Relaxed surfaces of HfZrSb (I4/mmm)

Miller indices refer to the conventional cell with roughly a = 4.1 Å, c = 15.7 Å. A slab's termination, or an adsorbate's site, needn't be the most stable one. Unless it was free, the lattice is the bulk crystal's, which may come from another functional.

A (001) slab (2 Hf, 2 Sb and 2 Zr atoms), relaxed in RPBE:
6
Lattice="4.1622 0 0 0 4.1622 0 0 0 20.6064" pbc="T T F"
Zr 0 0 7.886
Sb 2.081 2.081 8.003
Hf 2.081 0 10.303
Hf 0 2.081 10.303
Sb 2.081 2.081 12.604
Zr 0 0 12.72

A (001) slab with CO added as an adsorbate (1 C, 4 Hf, 1 O, 4 Sb and 4 Zr atoms), relaxed in RPBE with the first 8 atoms held:
14
Lattice="4.1622 4.1622 0 -4.1622 4.1622 0 0 0 20.6064" pbc="T T F"
Zr 0 0 6.636
Zr 0 4.162 6.636
Sb -2.081 2.081 6.753
Sb 2.081 2.081 6.753
Hf 0 2.081 9.053
Hf -2.081 4.162 9.053
Hf 2.081 4.162 9.053
Hf 0 6.243 9.053
Sb -2.083 2.083 11.353
Sb 2.079 2.079 11.353
Zr 0.001 4.162 11.538
Zr 4.157 4.162 11.621
C 4.14 4.162 13.888
O 4.127 4.162 15.048

A (001) slab with CO added as an adsorbate (1 C, 4 Hf, 1 O, 4 Sb and 4 Zr atoms), relaxed in RPBE with the first 8 atoms held:
14
Lattice="4.1622 4.1622 0 -4.1622 4.1622 0 0 0 20.6064" pbc="T T F"
Zr 0 0 6.636
Zr 0 4.162 6.636
Sb -2.081 2.081 6.753
Sb 2.081 2.081 6.753
Hf 0 2.081 9.053
Hf -2.081 4.162 9.053
Hf 2.081 4.162 9.053
Hf 0 6.243 9.053
Sb -1.858 6.259 11.326
Sb 1.858 6.259 11.326
Zr 0 0.346 11.842
Zr 0 3.825 11.797
C 0 2.279 13.329
O 0 1.221 13.968

A (001) slab (4 Hf, 4 Sb and 4 Zr atoms), relaxed in RPBE with the first 8 atoms held:
12
Lattice="4.1622 4.1622 0 -4.1622 4.1622 0 0 0 20.6064" pbc="T T F"
Zr 0 0 6.636
Zr 0 4.162 6.636
Sb -2.081 2.081 6.753
Sb 2.081 2.081 6.753
Hf 0 2.081 9.053
Hf -2.081 4.162 9.053
Hf 2.081 4.162 9.053
Hf 0 6.243 9.053
Sb -2.08 2.083 11.345
Sb 2.08 2.083 11.345
Zr 0 0.001 11.471
Zr 0 4.165 11.471
